Relaxed structures: Pt3Sn(111) on HfSiO4(100) (zircon structure)

The metal film is strained to fit the substrate, and the learned potential PET-MAD placed it. DFT then relaxed the substrate's upper half and the film's two nearest planes, with the rest of the film rigid.

The strained film alone (48 Pt and 16 Sn atoms), relaxed in r2SCAN+rVV10:
64
Lattice="5.9641 0 0 0 19.6997 0 0 0 28.8338" pbc="T T F"
Sn 4.433 1.619 16.341
Sn 1.445 6.535 16.34
Sn 4.417 11.463 16.345
Sn 1.449 16.392 16.34
Pt 1.271 1.613 16.528
Pt 2.898 3.948 16.545
Pt 5.921 4.176 16.528
Pt 4.269 6.54 16.537
Pt 5.898 8.872 16.539
Pt 2.958 9.082 16.534
Pt 1.249 11.481 16.53
Pt 2.897 13.787 16.546
Pt 5.92 14.047 16.524
Pt 4.248 16.396 16.537
Pt 5.888 18.714 16.537
Pt 2.952 18.962 16.524
Pt 5.827 0.797 18.736
Pt 2.875 0.898 18.733
Sn 1.368 3.301 18.703
Pt 4.426 3.303 18.733
Pt 2.841 5.725 18.736
Pt 5.855 5.824 18.735
Pt 1.438 8.231 18.733
Sn 4.359 8.224 18.701
Pt 5.825 10.645 18.744
Pt 2.873 10.757 18.718
Sn 1.368 13.15 18.703
Pt 4.435 13.157 18.729
Pt 2.835 15.568 18.737
Pt 5.848 15.681 18.735
Pt 1.445 18.077 18.732
Sn 4.354 18.078 18.698
Sn 1.394 0.072 20.964
Pt 4.376 0.072 20.964
Pt 2.885 2.534 20.963
Pt 5.867 2.534 20.964
Pt 1.394 4.996 20.964
Sn 4.376 4.996 20.964
Pt 2.885 7.459 20.964
Pt 5.867 7.459 20.963
Sn 1.394 9.921 20.964
Pt 4.376 9.921 20.964
Pt 2.885 12.384 20.963
Pt 5.867 12.384 20.964
Pt 1.394 14.846 20.964
Sn 4.376 14.846 20.964
Pt 2.885 17.309 20.964
Pt 5.867 17.309 20.963
Pt 1.394 1.713 23.279
Sn 4.376 1.713 23.279
Pt 2.885 4.176 23.279
Pt 5.867 4.176 23.278
Sn 1.394 6.638 23.279
Pt 4.376 6.638 23.279
Pt 2.885 9.101 23.278
Pt 5.867 9.101 23.279
Pt 1.394 11.563 23.279
Sn 4.376 11.563 23.279
Pt 2.885 14.026 23.279
Pt 5.867 14.026 23.278
Sn 1.394 16.488 23.279
Pt 4.376 16.488 23.279
Pt 2.885 18.951 23.278
Pt 5.867 18.951 23.279

The substrate's slab alone (18 Hf, 72 O and 18 Si atoms), relaxed in r2SCAN+rVV10:
108
Lattice="5.9641 0 0 0 19.6997 0 0 0 28.8338" pbc="T T F"
O 2.48 1.641 5.5
O 3.483 4.925 5.5
O 2.48 8.208 5.5
O 3.483 11.491 5.5
O 2.48 14.775 5.5
O 3.483 18.058 5.5
O 4.838 0.458 6.553
Si 3.689 1.641 6.557
O 4.838 2.825 6.553
O 1.126 3.742 6.553
Si 2.274 4.925 6.557
O 1.126 6.108 6.553
O 4.838 7.025 6.553
Si 3.689 8.208 6.557
O 4.838 9.391 6.553
O 1.126 10.308 6.553
Si 2.274 11.491 6.557
O 1.126 12.674 6.553
O 4.838 13.592 6.553
Si 3.689 14.775 6.557
O 4.838 15.958 6.553
O 1.126 16.875 6.553
Si 2.274 18.058 6.557
O 1.126 19.241 6.553
Hf 0.808 1.641 6.723
Hf 5.156 4.925 6.723
Hf 0.808 8.208 6.723
Hf 5.156 11.491 6.723
Hf 0.808 14.775 6.723
Hf 5.156 18.058 6.723
O 2.705 1.641 7.901
O 3.259 4.925 7.901
O 2.705 8.208 7.901
O 3.259 11.492 7.901
O 2.705 14.775 7.901
O 3.259 18.058 7.901
O 0.346 1.642 8.747
O 5.618 4.925 8.747
O 0.346 8.208 8.747
O 5.618 11.492 8.747
O 0.346 14.775 8.747
O 5.618 18.058 8.747
O 4.144 0.427 9.956
Hf 2.237 1.642 9.956
Si 5.219 1.642 9.956
O 4.144 2.856 9.956
O 1.82 3.711 9.956
Si 0.746 4.925 9.956
Hf 3.728 4.925 9.956
O 1.82 6.139 9.956
O 4.144 6.994 9.956
Hf 2.237 8.208 9.956
Si 5.219 8.208 9.956
O 4.144 9.423 9.956
O 1.82 10.277 9.956
Si 0.746 11.492 9.956
Hf 3.728 11.492 9.956
O 1.82 12.706 9.956
O 4.144 13.561 9.956
Hf 2.237 14.775 9.956
Si 5.219 14.775 9.956
O 4.144 15.989 9.956
O 1.82 16.844 9.956
Si 0.746 18.058 9.956
Hf 3.728 18.058 9.956
O 1.82 19.273 9.956
O 0.347 1.642 11.165
O 5.617 4.925 11.165
O 0.347 8.208 11.165
O 5.617 11.492 11.165
O 0.347 14.775 11.165
O 5.617 18.058 11.165
O 2.705 1.642 12.011
O 3.259 4.925 12.011
O 2.705 8.208 12.011
O 3.259 11.492 12.011
O 2.705 14.775 12.011
O 3.259 18.058 12.011
Hf 0.808 1.642 13.189
Hf 5.156 4.925 13.189
Hf 0.808 8.208 13.189
Hf 5.156 11.492 13.189
Hf 0.808 14.775 13.189
Hf 5.156 18.058 13.189
O 4.838 0.459 13.359
Si 3.689 1.642 13.354
O 4.838 2.825 13.358
O 1.125 3.742 13.358
Si 2.274 4.925 13.354
O 1.126 6.108 13.358
O 4.838 7.025 13.359
Si 3.689 8.208 13.354
O 4.838 9.391 13.358
O 1.125 10.308 13.358
Si 2.274 11.492 13.354
O 1.126 12.675 13.358
O 4.838 13.592 13.359
Si 3.689 14.775 13.354
O 4.838 15.958 13.358
O 1.125 16.875 13.358
Si 2.274 18.058 13.354
O 1.126 19.241 13.358
O 2.48 1.642 14.411
O 3.483 4.925 14.411
O 2.48 8.208 14.411
O 3.483 11.491 14.411
O 2.48 14.775 14.411
O 3.483 18.058 14.411

The strained film alone (48 Pt and 16 Sn atoms), relaxed in r2SCAN+rVV10:
64
Lattice="5.9641 0 0 0 19.6997 0 0 0 28.8338" pbc="T T F"
Sn 4.851 1.464 16.64
Sn 1.869 6.389 16.64
Sn 4.851 11.314 16.64
Sn 1.869 16.239 16.64
Pt 1.864 1.467 16.839
Pt 0.395 3.911 16.831
Pt 3.341 3.907 16.831
Pt 4.847 6.392 16.839
Pt 0.359 8.832 16.831
Pt 3.377 8.836 16.831
Pt 1.864 11.317 16.839
Pt 0.395 13.761 16.831
Pt 3.341 13.757 16.831
Pt 4.847 16.242 16.839
Pt 0.359 18.682 16.831
Pt 3.377 18.686 16.831
Pt 0.357 0.698 19.028
Pt 3.377 0.7 19.027
Sn 1.868 3.155 18.997
Pt 4.851 3.155 19.03
Pt 0.395 5.625 19.027
Pt 3.339 5.623 19.028
Pt 1.869 8.08 19.03
Sn 4.85 8.08 18.997
Pt 0.357 10.547 19.028
Pt 3.377 10.549 19.027
Sn 1.868 13.005 18.997
Pt 4.851 13.005 19.03
Pt 0.395 15.474 19.027
Pt 3.339 15.472 19.028
Pt 1.869 17.93 19.03
Sn 4.85 17.93 18.997
Pt 0.377 2.385 21.256
Pt 3.359 2.385 21.256
Pt 1.868 4.848 21.256
Sn 4.851 4.848 21.256
Pt 0.377 7.31 21.256
Pt 3.359 7.31 21.256
Sn 1.868 9.773 21.256
Pt 4.85 9.773 21.256
Pt 0.377 12.235 21.256
Pt 3.359 12.235 21.256
Pt 1.868 14.698 21.256
Sn 4.851 14.698 21.256
Pt 0.377 17.16 21.256
Pt 3.359 17.16 21.256
Sn 1.868 19.623 21.256
Pt 4.85 19.623 21.256
Pt 1.868 1.565 23.571
Sn 4.85 1.565 23.571
Pt 0.377 4.027 23.571
Pt 3.359 4.027 23.571
Sn 1.868 6.49 23.571
Pt 4.85 6.49 23.571
Pt 0.377 8.952 23.571
Pt 3.359 8.952 23.571
Pt 1.868 11.414 23.571
Sn 4.85 11.414 23.571
Pt 0.377 13.877 23.571
Pt 3.359 13.877 23.571
Sn 1.868 16.339 23.571
Pt 4.85 16.339 23.571
Pt 0.377 18.802 23.571
Pt 3.359 18.802 23.571
